Relaxed structures from a DFT study of S at the Σ9 (114)[1-10] symmetric tilt grain boundary in fcc Ir

They can include metastable forms and reference structures, such as a clean host or a free molecule. Learned potentials proposed many of the starting structures, and made any amorphous part.

A periodic cell (200 Ir and 1 S atoms), relaxed in r2SCAN with the first 36 atoms held:
201
Lattice="10.8752 0 0 5.4376 11.5349 0 0 0 23.2829" pbc="T T T"
Ir 4.758 9.458 0.509
Ir 7.477 9.458 0.509
Ir 10.196 9.458 0.509
Ir 12.914 9.458 0.509
Ir 3.399 4.571 0.567
Ir 6.117 4.571 0.567
Ir 8.836 4.571 0.567
Ir 11.555 4.571 0.567
Ir 0.68 0.226 0.78
Ir 3.399 0.226 0.78
Ir 6.117 0.226 0.78
Ir 8.836 0.226 0.78
Ir 6.117 7.232 1.702
Ir 8.836 7.232 1.702
Ir 11.555 7.232 1.702
Ir 14.274 7.232 1.702
Ir 2.039 2.496 1.785
Ir 4.758 2.496 1.785
Ir 7.477 2.496 1.785
Ir 10.196 2.496 1.785
Ir 4.758 4.405 21.476
Ir 7.477 4.405 21.476
Ir 10.196 4.405 21.476
Ir 12.914 4.405 21.476
Ir 6.117 8.802 21.663
Ir 8.836 8.802 21.663
Ir 11.555 8.802 21.663
Ir 14.274 8.802 21.663
Ir 2.039 1.825 22.407
Ir 4.758 1.825 22.407
Ir 7.477 1.825 22.407
Ir 10.196 1.825 22.407
Ir 4.758 6.691 22.827
Ir 7.477 6.691 22.827
Ir 10.196 6.691 22.827
Ir 12.914 6.691 22.827
Ir 6.118 9.694 2.712
Ir 8.838 9.695 2.712
Ir 11.558 9.693 2.71
Ir 14.273 9.694 2.71
Ir 4.759 5.19 2.876
Ir 7.478 5.194 2.876
Ir 10.196 5.19 2.876
Ir 12.915 5.187 2.876
Ir 0.68 0.72 3.375
Ir 3.397 0.72 3.374
Ir 6.117 0.719 3.377
Ir 8.835 0.719 3.377
Ir 4.759 7.769 3.953
Ir 7.477 7.773 3.952
Ir 10.195 7.769 3.953
Ir 12.915 7.766 3.953
Ir 3.399 3.273 4.171
Ir 6.119 3.273 4.168
Ir 8.836 3.273 4.168
Ir 11.556 3.274 4.171
Ir 7.478 10.389 4.867
Ir 10.208 10.382 4.855
Ir 12.915 10.383 4.875
Ir 15.623 10.381 4.856
Ir 3.4 5.843 5.195
Ir 6.119 5.843 5.195
Ir 8.836 5.843 5.195
Ir 11.554 5.844 5.196
Ir 2.041 1.373 5.612
Ir 4.76 1.366 5.611
Ir 7.478 1.368 5.603
Ir 10.196 1.366 5.612
Ir 14.272 8.45 6.192
Ir 6.117 8.455 6.191
Ir 8.838 8.455 6.19
Ir 11.558 8.45 6.193
Ir 2.038 3.901 6.449
Ir 4.761 3.895 6.444
Ir 7.476 3.888 6.445
Ir 10.192 3.895 6.444
Ir 6.104 10.98 7.084
Ir 8.853 10.981 7.083
Ir 11.557 10.969 7.117
Ir 14.275 10.969 7.116
Ir 4.767 6.543 7.47
Ir 7.478 6.531 7.468
Ir 10.188 6.544 7.471
Ir 12.915 6.542 7.478
Ir 6.123 1.946 7.883
Ir 8.831 1.946 7.883
Ir 3.411 1.972 7.877
Ir 11.543 1.972 7.877
Ir 7.477 9.021 8.488
Ir 4.757 9.054 8.502
Ir 10.196 9.055 8.502
Ir 12.915 9.051 8.505
Ir 3.417 4.617 8.603
Ir 6.121 4.593 8.617
Ir 8.833 4.593 8.616
Ir 11.537 4.617 8.603
Ir 7.479 11.506 9.286
Ir 4.772 0.091 9.41
Ir 7.48 0.092 9.429
Ir 10.186 0.09 9.41
Ir 3.401 7.147 9.826
Ir 6.118 7.112 9.809
Ir 8.836 7.112 9.809
Ir 11.553 7.147 9.826
Ir 7.477 2.743 10
Ir 4.791 2.764 9.982
Ir 10.164 2.763 9.982
Ir 2.038 2.917 10.002
Ir 6.097 9.627 10.793
Ir 8.859 9.626 10.794
Ir 11.558 9.715 10.761
Ir 14.274 9.715 10.762
S 2.04 0.969 11.207
Ir 6.125 4.848 11.182
Ir 8.83 4.849 11.182
Ir 3.414 4.897 11.181
Ir 11.54 4.897 11.181
Ir 6.14 2.115 12.155
Ir 8.815 2.114 12.156
Ir 3.519 2.285 12.189
Ir 11.436 2.283 12.19
Ir 4.767 6.968 12.211
Ir 7.478 6.988 12.192
Ir 10.189 6.97 12.211
Ir 12.915 6.989 12.208
Ir 10.212 11.323 12.416
Ir 12.916 11.332 12.404
Ir 15.621 11.322 12.418
Ir 7.478 10.9 12.672
Ir 7.478 4.316 13.358
Ir 12.915 4.348 13.363
Ir 4.775 4.369 13.371
Ir 10.18 4.37 13.37
Ir 11.557 9.061 13.437
Ir 14.273 9.058 13.439
Ir 6.069 8.897 13.569
Ir 8.886 8.897 13.571
Ir 2.039 1.813 14.35
Ir 4.766 1.832 14.365
Ir 7.477 1.839 14.371
Ir 10.187 1.832 14.365
Ir 3.395 6.372 14.534
Ir 11.561 6.372 14.534
Ir 6.13 6.365 14.56
Ir 8.824 6.364 14.56
Ir 10.194 10.818 15.036
Ir 12.916 10.82 15.03
Ir 15.637 10.818 15.036
Ir 7.478 10.846 15.179
Ir 3.398 3.762 15.601
Ir 6.119 3.764 15.614
Ir 8.834 3.764 15.615
Ir 11.555 3.763 15.601
Ir 12.915 8.272 15.843
Ir 4.75 8.272 15.86
Ir 7.477 8.275 15.875
Ir 10.205 8.272 15.861
Ir 0.672 1.167 16.548
Ir 3.406 1.166 16.548
Ir 6.125 1.156 16.546
Ir 8.829 1.156 16.546
Ir 12.915 5.694 16.847
Ir 4.754 5.688 16.854
Ir 7.477 5.69 16.86
Ir 10.2 5.689 16.854
Ir 6.104 10.173 17.311
Ir 8.85 10.173 17.311
Ir 11.556 10.171 17.28
Ir 14.274 10.171 17.28
Ir 2.039 3.096 17.858
Ir 4.76 3.095 17.858
Ir 7.477 3.093 17.859
Ir 10.194 3.094 17.858
Ir 6.111 7.636 18.122
Ir 8.841 7.636 18.122
Ir 11.56 7.637 18.117
Ir 14.269 7.637 18.117
Ir 2.039 0.569 18.794
Ir 4.761 0.568 18.792
Ir 7.477 0.565 18.799
Ir 10.193 0.568 18.793
Ir 3.399 5.016 19.131
Ir 6.119 5.017 19.139
Ir 8.835 5.018 19.14
Ir 11.555 5.016 19.131
Ir 12.915 9.577 19.549
Ir 4.751 9.581 19.561
Ir 7.477 9.584 19.56
Ir 10.204 9.581 19.561
Ir 3.397 2.491 20.165
Ir 6.115 2.493 20.168
Ir 8.836 2.493 20.168
Ir 11.554 2.491 20.165
Ir 12.914 6.943 20.295
Ir 4.753 6.951 20.289
Ir 7.476 6.957 20.286
Ir 10.2 6.951 20.289
Ir 6.117 11.438 21.095
Ir 8.837 11.438 21.095
Ir 11.556 11.437 21.091
Ir 14.273 11.437 21.092

A periodic cell (199 Ir and 1 S atoms), relaxed in r2SCAN with the first 36 atoms held:
200
Lattice="10.8752 0 0 5.4376 11.5349 0 0 0 23.2829" pbc="T T T"
Ir 4.758 9.458 0.509
Ir 7.477 9.458 0.509
Ir 10.196 9.458 0.509
Ir 12.914 9.458 0.509
Ir 3.399 4.571 0.567
Ir 6.117 4.571 0.567
Ir 8.836 4.571 0.567
Ir 11.555 4.571 0.567
Ir 0.68 0.226 0.78
Ir 3.399 0.226 0.78
Ir 6.117 0.226 0.78
Ir 8.836 0.226 0.78
Ir 6.117 7.232 1.702
Ir 8.836 7.232 1.702
Ir 11.555 7.232 1.702
Ir 14.274 7.232 1.702
Ir 2.039 2.496 1.785
Ir 4.758 2.496 1.785
Ir 7.477 2.496 1.785
Ir 10.196 2.496 1.785
Ir 4.758 4.405 21.476
Ir 7.477 4.405 21.476
Ir 10.196 4.405 21.476
Ir 12.914 4.405 21.476
Ir 6.117 8.802 21.663
Ir 8.836 8.802 21.663
Ir 11.555 8.802 21.663
Ir 14.274 8.802 21.663
Ir 2.039 1.825 22.407
Ir 4.758 1.825 22.407
Ir 7.477 1.825 22.407
Ir 10.196 1.825 22.407
Ir 4.758 6.691 22.827
Ir 7.477 6.691 22.827
Ir 10.196 6.691 22.827
Ir 12.914 6.691 22.827
Ir 6.117 9.699 2.72
Ir 8.837 9.698 2.721
Ir 11.554 9.695 2.729
Ir 14.281 9.7 2.725
Ir 4.76 5.188 2.879
Ir 7.477 5.188 2.878
Ir 10.196 5.188 2.876
Ir 12.916 5.186 2.876
Ir 0.681 0.717 3.389
Ir 3.404 0.717 3.386
Ir 6.121 0.718 3.38
Ir 8.83 0.718 3.384
Ir 4.762 7.772 3.958
Ir 7.474 7.776 3.961
Ir 10.193 7.769 3.959
Ir 12.919 7.769 3.961
Ir 3.401 3.271 4.179
Ir 6.122 3.269 4.175
Ir 8.836 3.271 4.177
Ir 11.556 3.271 4.176
Ir 7.478 10.383 4.894
Ir 10.207 10.376 4.882
Ir 12.922 10.376 4.897
Ir 15.633 10.385 4.886
Ir 3.397 5.839 5.196
Ir 6.114 5.832 5.198
Ir 8.828 5.849 5.185
Ir 11.554 5.845 5.191
Ir 2.055 1.359 5.63
Ir 4.767 1.363 5.623
Ir 7.482 1.365 5.625
Ir 10.194 1.375 5.624
Ir 8.833 8.447 6.211
Ir 11.557 8.444 6.208
Ir 14.281 8.447 6.214
Ir 6.118 8.451 6.213
Ir 10.183 3.918 6.444
Ir 2.03 3.901 6.454
Ir 4.757 3.898 6.452
Ir 7.478 3.899 6.46
Ir 8.864 10.965 7.133
Ir 11.567 10.964 7.146
Ir 6.147 10.955 7.159
Ir 14.293 10.975 7.155
Ir 4.762 6.522 7.482
Ir 7.474 6.513 7.473
Ir 10.19 6.525 7.475
Ir 12.916 6.523 7.474
Ir 11.533 2.019 7.838
Ir 6.121 1.936 7.918
Ir 3.449 1.97 7.875
Ir 8.819 1.965 7.9
Ir 4.782 9.036 8.531
Ir 7.486 9.029 8.537
Ir 12.919 9.044 8.517
Ir 10.176 9.058 8.526
Ir 3.398 4.581 8.63
Ir 6.112 4.565 8.632
Ir 8.833 4.579 8.635
Ir 11.544 4.603 8.632
S 1.608 0.578 9.371
Ir 4.773 0.062 9.456
Ir 7.489 0.082 9.46
Ir 10.233 0.013 9.58
Ir 3.394 7.1 9.806
Ir 6.12 7.064 9.796
Ir 8.847 7.108 9.816
Ir 11.552 7.116 9.807
Ir 4.747 2.723 10.029
Ir 7.478 2.735 10.029
Ir 2.024 2.775 10.027
Ir 10.171 2.751 10.035
Ir 8.848 9.626 10.793
Ir 14.258 9.64 10.793
Ir 11.555 9.654 10.786
Ir 6.101 9.494 10.868
Ir 6.113 4.842 11.19
Ir 3.396 4.853 11.189
Ir 8.829 4.858 11.19
Ir 11.549 4.869 11.188
Ir 3.381 2.003 12.136
Ir 6.108 2.038 12.146
Ir 8.83 2.026 12.149
Ir 11.555 2.051 12.16
Ir 4.756 7.003 12.188
Ir 7.468 7.04 12.163
Ir 10.196 6.971 12.206
Ir 12.912 7.013 12.181
Ir 7.468 11.215 12.447
Ir 10.178 11.268 12.388
Ir 12.91 11.278 12.411
Ir 15.654 11.27 12.402
Ir 2.038 4.281 13.332
Ir 4.754 4.296 13.339
Ir 7.472 4.281 13.336
Ir 10.191 4.294 13.34
Ir 6.112 9.015 13.529
Ir 8.839 9.026 13.475
Ir 11.552 9.035 13.465
Ir 14.267 9.035 13.477
Ir 2.038 1.827 14.36
Ir 4.749 1.831 14.357
Ir 7.471 1.828 14.361
Ir 10.19 1.826 14.359
Ir 3.394 6.341 14.505
Ir 6.117 6.337 14.51
Ir 8.831 6.339 14.507
Ir 11.555 6.338 14.511
Ir 10.195 10.819 15.03
Ir 12.911 10.818 15.032
Ir 15.626 10.82 15.047
Ir 7.474 10.816 15.053
Ir 3.396 3.76 15.595
Ir 6.113 3.759 15.597
Ir 8.833 3.756 15.597
Ir 11.552 3.756 15.595
Ir 7.476 8.249 15.833
Ir 4.751 8.255 15.831
Ir 10.195 8.255 15.825
Ir 12.911 8.253 15.826
Ir 0.675 1.154 16.535
Ir 3.397 1.155 16.536
Ir 6.112 1.153 16.531
Ir 8.83 1.153 16.536
Ir 4.755 5.689 16.836
Ir 7.475 5.687 16.836
Ir 10.194 5.687 16.835
Ir 12.913 5.687 16.835
Ir 6.116 10.162 17.271
Ir 8.836 10.162 17.268
Ir 11.552 10.161 17.268
Ir 14.27 10.161 17.273
Ir 2.037 3.092 17.853
Ir 4.756 3.091 17.853
Ir 7.473 3.092 17.854
Ir 10.193 3.09 17.853
Ir 6.114 7.631 18.105
Ir 8.835 7.63 18.105
Ir 11.552 7.63 18.105
Ir 14.269 7.63 18.106
Ir 2.037 0.561 18.783
Ir 4.756 0.56 18.782
Ir 7.473 0.559 18.782
Ir 10.192 0.56 18.782
Ir 3.398 5.015 19.125
Ir 6.115 5.014 19.127
Ir 8.834 5.016 19.125
Ir 11.553 5.015 19.123
Ir 4.756 9.575 19.546
Ir 7.476 9.575 19.543
Ir 10.195 9.574 19.545
Ir 12.912 9.574 19.544
Ir 3.396 2.489 20.16
Ir 6.115 2.489 20.161
Ir 8.834 2.489 20.16
Ir 11.553 2.489 20.16
Ir 10.194 6.949 20.283
Ir 12.911 6.949 20.283
Ir 4.755 6.951 20.281
Ir 7.475 6.951 20.281
Ir 6.117 11.435 21.085
Ir 8.835 11.435 21.083
Ir 11.554 11.435 21.084
Ir 14.273 11.436 21.084

A periodic cell (199 Ir and 1 S atoms), relaxed in r2SCAN with the first 36 atoms held:
200
Lattice="10.8752 0 0 5.4376 11.5349 0 0 0 23.2829" pbc="T T T"
Ir 4.758 9.458 0.509
Ir 7.477 9.458 0.509
Ir 10.196 9.458 0.509
Ir 12.914 9.458 0.509
Ir 3.399 4.571 0.567
Ir 6.117 4.571 0.567
Ir 8.836 4.571 0.567
Ir 11.555 4.571 0.567
Ir 0.68 0.226 0.78
Ir 3.399 0.226 0.78
Ir 6.117 0.226 0.78
Ir 8.836 0.226 0.78
Ir 6.117 7.232 1.702
Ir 8.836 7.232 1.702
Ir 11.555 7.232 1.702
Ir 14.274 7.232 1.702
Ir 2.039 2.496 1.785
Ir 4.758 2.496 1.785
Ir 7.477 2.496 1.785
Ir 10.196 2.496 1.785
Ir 4.758 4.405 21.476
Ir 7.477 4.405 21.476
Ir 10.196 4.405 21.476
Ir 12.914 4.405 21.476
Ir 6.117 8.802 21.663
Ir 8.836 8.802 21.663
Ir 11.555 8.802 21.663
Ir 14.274 8.802 21.663
Ir 2.039 1.825 22.407
Ir 4.758 1.825 22.407
Ir 7.477 1.825 22.407
Ir 10.196 1.825 22.407
Ir 4.758 6.691 22.827
Ir 7.477 6.691 22.827
Ir 10.196 6.691 22.827
Ir 12.914 6.691 22.827
Ir 6.117 9.695 2.725
Ir 8.832 9.692 2.727
Ir 11.555 9.694 2.729
Ir 14.279 9.692 2.727
Ir 4.761 5.191 2.872
Ir 7.475 5.19 2.872
Ir 10.197 5.182 2.872
Ir 12.914 5.182 2.872
Ir 0.679 0.715 3.386
Ir 3.382 0.719 3.385
Ir 6.118 0.712 3.369
Ir 8.851 0.719 3.385
Ir 4.754 7.764 3.963
Ir 7.481 7.764 3.963
Ir 10.193 7.768 3.963
Ir 12.918 7.769 3.963
Ir 3.4 3.274 4.171
Ir 6.119 3.272 4.173
Ir 8.837 3.274 4.171
Ir 11.556 3.27 4.201
Ir 7.478 10.393 4.896
Ir 10.196 10.383 4.888
Ir 12.914 10.383 4.888
Ir 15.633 10.392 4.896
Ir 3.403 5.834 5.187
Ir 6.118 5.839 5.2
Ir 8.833 5.835 5.187
Ir 11.555 5.833 5.188
Ir 2.05 1.389 5.625
Ir 4.76 1.364 5.609
Ir 7.479 1.364 5.61
Ir 10.187 1.389 5.627
Ir 11.555 8.445 6.206
Ir 6.118 8.469 6.225
Ir 8.833 8.456 6.211
Ir 14.278 8.456 6.211
Ir 4.755 3.882 6.449
Ir 7.479 3.882 6.449
Ir 2.028 3.883 6.462
Ir 10.207 3.884 6.462
Ir 6.118 11.038 7.111
Ir 8.828 10.986 7.164
Ir 11.556 10.952 7.16
Ir 14.284 10.987 7.163
Ir 4.76 6.52 7.466
Ir 7.477 6.52 7.466
Ir 10.197 6.518 7.454
Ir 12.916 6.519 7.454
Ir 6.118 1.92 7.925
Ir 3.476 1.984 7.858
Ir 8.759 1.984 7.859
Ir 4.752 9.032 8.53
Ir 7.484 9.032 8.531
Ir 10.195 9.041 8.519
Ir 12.916 9.04 8.519
Ir 3.385 4.572 8.61
Ir 6.117 4.57 8.623
Ir 8.849 4.571 8.611
Ir 11.555 4.591 8.609
S 0.683 1.34 8.67
Ir 4.755 0.053 9.476
Ir 7.485 0.052 9.479
Ir 7.56 11.466 9.704
Ir 15.554 11.467 9.701
Ir 6.118 7.045 9.755
Ir 3.389 7.053 9.76
Ir 8.848 7.053 9.759
Ir 11.556 7.086 9.784
Ir 2.061 2.719 9.977
Ir 4.754 2.743 10.023
Ir 7.482 2.743 10.024
Ir 10.175 2.72 9.977
Ir 11.557 9.623 10.793
Ir 6.12 9.487 10.876
Ir 8.878 9.477 10.879
Ir 14.236 9.479 10.878
Ir 3.396 4.851 11.181
Ir 6.119 4.866 11.193
Ir 8.841 4.851 11.181
Ir 11.556 4.857 11.177
Ir 6.118 2.024 12.131
Ir 3.396 2.057 12.14
Ir 8.84 2.053 12.139
Ir 11.555 2.073 12.14
Ir 4.755 7.118 12.12
Ir 7.482 7.119 12.119
Ir 10.2 7.014 12.169
Ir 12.912 7.014 12.168
Ir 7.488 11.261 12.412
Ir 10.2 11.273 12.403
Ir 12.914 11.273 12.403
Ir 15.628 11.261 12.412
Ir 2.04 4.272 13.328
Ir 4.761 4.274 13.327
Ir 7.477 4.274 13.327
Ir 10.197 4.272 13.328
Ir 11.556 9.042 13.489
Ir 14.266 9.025 13.549
Ir 6.119 9.041 13.553
Ir 8.846 9.024 13.55
Ir 2.038 1.802 14.345
Ir 4.756 1.81 14.345
Ir 7.479 1.811 14.345
Ir 10.197 1.803 14.346
Ir 3.402 6.335 14.483
Ir 6.118 6.339 14.47
Ir 8.835 6.335 14.483
Ir 11.556 6.334 14.486
Ir 10.196 10.819 15.044
Ir 12.915 10.82 15.044
Ir 7.478 10.819 15.068
Ir 15.634 10.819 15.067
Ir 3.398 3.747 15.587
Ir 6.118 3.746 15.586
Ir 8.837 3.747 15.587
Ir 11.555 3.742 15.587
Ir 4.76 8.246 15.836
Ir 7.476 8.246 15.836
Ir 10.198 8.247 15.83
Ir 12.913 8.247 15.829
Ir 0.68 1.151 16.537
Ir 3.403 1.154 16.535
Ir 6.117 1.157 16.537
Ir 8.833 1.154 16.535
Ir 4.76 5.681 16.818
Ir 7.476 5.681 16.818
Ir 10.196 5.681 16.82
Ir 12.916 5.681 16.82
Ir 6.118 10.155 17.288
Ir 8.84 10.156 17.281
Ir 11.555 10.158 17.273
Ir 14.271 10.156 17.281
Ir 2.041 3.089 17.852
Ir 4.759 3.092 17.852
Ir 7.477 3.092 17.852
Ir 10.196 3.09 17.852
Ir 6.117 7.619 18.107
Ir 8.838 7.621 18.104
Ir 11.555 7.621 18.105
Ir 14.272 7.621 18.104
Ir 2.039 0.558 18.781
Ir 4.758 0.558 18.782
Ir 7.477 0.558 18.782
Ir 10.196 0.558 18.781
Ir 3.401 5.017 19.116
Ir 6.118 5.016 19.119
Ir 8.835 5.017 19.116
Ir 11.555 5.019 19.111
Ir 4.757 9.57 19.546
Ir 7.478 9.57 19.546
Ir 10.197 9.569 19.544
Ir 12.913 9.57 19.544
Ir 3.398 2.489 20.16
Ir 6.117 2.489 20.159
Ir 8.836 2.489 20.16
Ir 11.555 2.491 20.159
Ir 4.756 6.946 20.284
Ir 7.478 6.946 20.284
Ir 10.197 6.944 20.285
Ir 12.913 6.944 20.285
Ir 6.117 11.435 21.086
Ir 8.836 11.434 21.08
Ir 11.555 11.434 21.082
Ir 14.274 11.434 21.082

A periodic cell (200 Ir and 1 S atoms), relaxed in r2SCAN with the first 36 atoms held:
201
Lattice="10.8752 0 0 5.4376 11.5349 0 0 0 23.2829" pbc="T T T"
Ir 4.758 9.458 0.509
Ir 7.477 9.458 0.509
Ir 10.196 9.458 0.509
Ir 12.914 9.458 0.509
Ir 3.399 4.571 0.567
Ir 6.117 4.571 0.567
Ir 8.836 4.571 0.567
Ir 11.555 4.571 0.567
Ir 0.68 0.226 0.78
Ir 3.399 0.226 0.78
Ir 6.117 0.226 0.78
Ir 8.836 0.226 0.78
Ir 6.117 7.232 1.702
Ir 8.836 7.232 1.702
Ir 11.555 7.232 1.702
Ir 14.274 7.232 1.702
Ir 2.039 2.496 1.785
Ir 4.758 2.496 1.785
Ir 7.477 2.496 1.785
Ir 10.196 2.496 1.785
Ir 4.758 4.405 21.476
Ir 7.477 4.405 21.476
Ir 10.196 4.405 21.476
Ir 12.914 4.405 21.476
Ir 6.117 8.802 21.663
Ir 8.836 8.802 21.663
Ir 11.555 8.802 21.663
Ir 14.274 8.802 21.663
Ir 2.039 1.825 22.407
Ir 4.758 1.825 22.407
Ir 7.477 1.825 22.407
Ir 10.196 1.825 22.407
Ir 4.758 6.691 22.827
Ir 7.477 6.691 22.827
Ir 10.196 6.691 22.827
Ir 12.914 6.691 22.827
Ir 6.118 9.701 2.711
Ir 8.836 9.697 2.709
Ir 11.556 9.697 2.705
Ir 14.276 9.697 2.709
Ir 4.758 5.197 2.876
Ir 7.478 5.197 2.876
Ir 10.197 5.192 2.87
Ir 12.913 5.193 2.87
Ir 0.679 0.725 3.373
Ir 3.397 0.72 3.374
Ir 6.117 0.721 3.375
Ir 8.837 0.72 3.374
Ir 4.759 7.784 3.955
Ir 7.477 7.783 3.954
Ir 10.192 7.779 3.959
Ir 12.918 7.778 3.959
Ir 3.4 3.279 4.164
Ir 6.118 3.277 4.162
Ir 8.836 3.279 4.164
Ir 11.556 3.281 4.167
Ir 7.479 10.391 4.872
Ir 10.209 10.379 4.854
Ir 12.903 10.379 4.854
Ir 15.631 10.391 4.872
Ir 3.401 5.851 5.186
Ir 6.118 5.858 5.188
Ir 8.834 5.851 5.186
Ir 11.555 5.853 5.192
Ir 2.041 1.383 5.597
Ir 4.762 1.372 5.597
Ir 7.474 1.372 5.597
Ir 10.196 1.383 5.597
Ir 11.556 8.449 6.2
Ir 6.118 8.46 6.203
Ir 8.832 8.458 6.205
Ir 14.278 8.458 6.206
Ir 2.041 3.915 6.441
Ir 4.759 3.904 6.436
Ir 7.474 3.904 6.436
Ir 10.193 3.915 6.441
Ir 6.119 10.976 7.098
Ir 8.858 10.979 7.092
Ir 11.556 10.968 7.112
Ir 14.254 10.979 7.092
Ir 4.762 6.526 7.468
Ir 7.474 6.526 7.469
Ir 10.193 6.533 7.473
Ir 12.918 6.533 7.474
Ir 3.424 2.001 7.843
Ir 8.812 2.001 7.843
Ir 6.117 1.95 7.88
Ir 11.555 2.013 7.854
Ir 4.768 9.072 8.533
Ir 7.468 9.073 8.534
Ir 10.192 9.056 8.507
Ir 12.918 9.056 8.508
Ir 3.404 4.604 8.624
Ir 6.117 4.568 8.615
Ir 8.831 4.603 8.624
Ir 11.555 4.603 8.626
Ir 2.121 0.183 9.276
Ir 10.118 0.183 9.275
Ir 4.762 0.1 9.403
Ir 7.479 0.099 9.404
Ir 6.118 7.008 9.739
Ir 3.39 7.138 9.812
Ir 8.846 7.138 9.812
Ir 11.555 7.143 9.834
Ir 4.759 2.738 10.001
Ir 7.476 2.738 10.001
Ir 2.06 2.776 10
Ir 10.175 2.775 10
Ir 8.855 9.697 10.771
Ir 11.556 9.739 10.755
Ir 14.258 9.697 10.77
S 0.682 -0.001 10.966
Ir 6.119 9.194 11.076
Ir 6.118 4.814 11.189
Ir 3.399 4.857 11.188
Ir 8.836 4.857 11.188
Ir 11.555 4.86 11.182
Ir 6.118 2.092 12.15
Ir 11.555 2.079 12.15
Ir 3.419 2.159 12.162
Ir 8.816 2.157 12.161
Ir 4.767 7.005 12.177
Ir 7.469 7.007 12.177
Ir 10.193 6.967 12.21
Ir 12.918 6.968 12.21
Ir 10.225 11.317 12.421
Ir 12.889 11.318 12.422
Ir 7.627 11.265 12.612
Ir 15.488 11.266 12.613
Ir 2.042 4.298 13.347
Ir 10.195 4.298 13.347
Ir 4.76 4.3 13.352
Ir 7.476 4.3 13.353
Ir 11.555 9.035 13.434
Ir 8.849 9.008 13.494
Ir 14.262 9.01 13.491
Ir 6.117 8.948 13.679
Ir 2.043 1.825 14.377
Ir 4.763 1.825 14.369
Ir 7.471 1.825 14.369
Ir 10.191 1.825 14.377
Ir 3.398 6.348 14.518
Ir 6.117 6.329 14.539
Ir 8.838 6.347 14.518
Ir 11.556 6.346 14.522
Ir 10.203 10.815 15.047
Ir 12.907 10.814 15.048
Ir 7.477 10.803 15.126
Ir 15.633 10.803 15.127
Ir 3.4 3.756 15.609
Ir 6.117 3.761 15.609
Ir 8.834 3.756 15.609
Ir 11.554 3.755 15.605
Ir 10.197 8.257 15.838
Ir 12.912 8.257 15.838
Ir 4.747 8.245 15.877
Ir 7.487 8.245 15.877
Ir 0.679 1.154 16.56
Ir 3.405 1.157 16.55
Ir 6.117 1.151 16.553
Ir 8.829 1.157 16.55
Ir 10.196 5.686 16.842
Ir 12.915 5.685 16.843
Ir 4.756 5.684 16.854
Ir 7.479 5.684 16.854
Ir 6.118 10.161 17.329
Ir 8.844 10.162 17.296
Ir 11.555 10.158 17.279
Ir 14.266 10.162 17.295
Ir 2.041 3.091 17.861
Ir 4.761 3.091 17.862
Ir 7.474 3.092 17.863
Ir 10.194 3.091 17.861
Ir 6.116 7.627 18.125
Ir 8.845 7.625 18.125
Ir 11.554 7.628 18.111
Ir 14.263 7.625 18.125
Ir 2.041 0.561 18.797
Ir 4.758 0.559 18.794
Ir 7.476 0.559 18.795
Ir 10.193 0.562 18.797
Ir 3.399 5.014 19.131
Ir 6.117 5.013 19.14
Ir 8.835 5.015 19.132
Ir 11.555 5.014 19.127
Ir 4.751 9.576 19.562
Ir 7.484 9.576 19.563
Ir 10.2 9.575 19.556
Ir 12.91 9.575 19.556
Ir 3.397 2.49 20.166
Ir 6.117 2.489 20.168
Ir 8.835 2.49 20.166
Ir 11.554 2.489 20.166
Ir 10.2 6.943 20.294
Ir 12.908 6.943 20.294
Ir 4.754 6.95 20.289
Ir 7.479 6.951 20.289
Ir 6.117 11.436 21.096
Ir 8.838 11.434 21.093
Ir 11.555 11.434 21.091
Ir 14.272 11.434 21.093
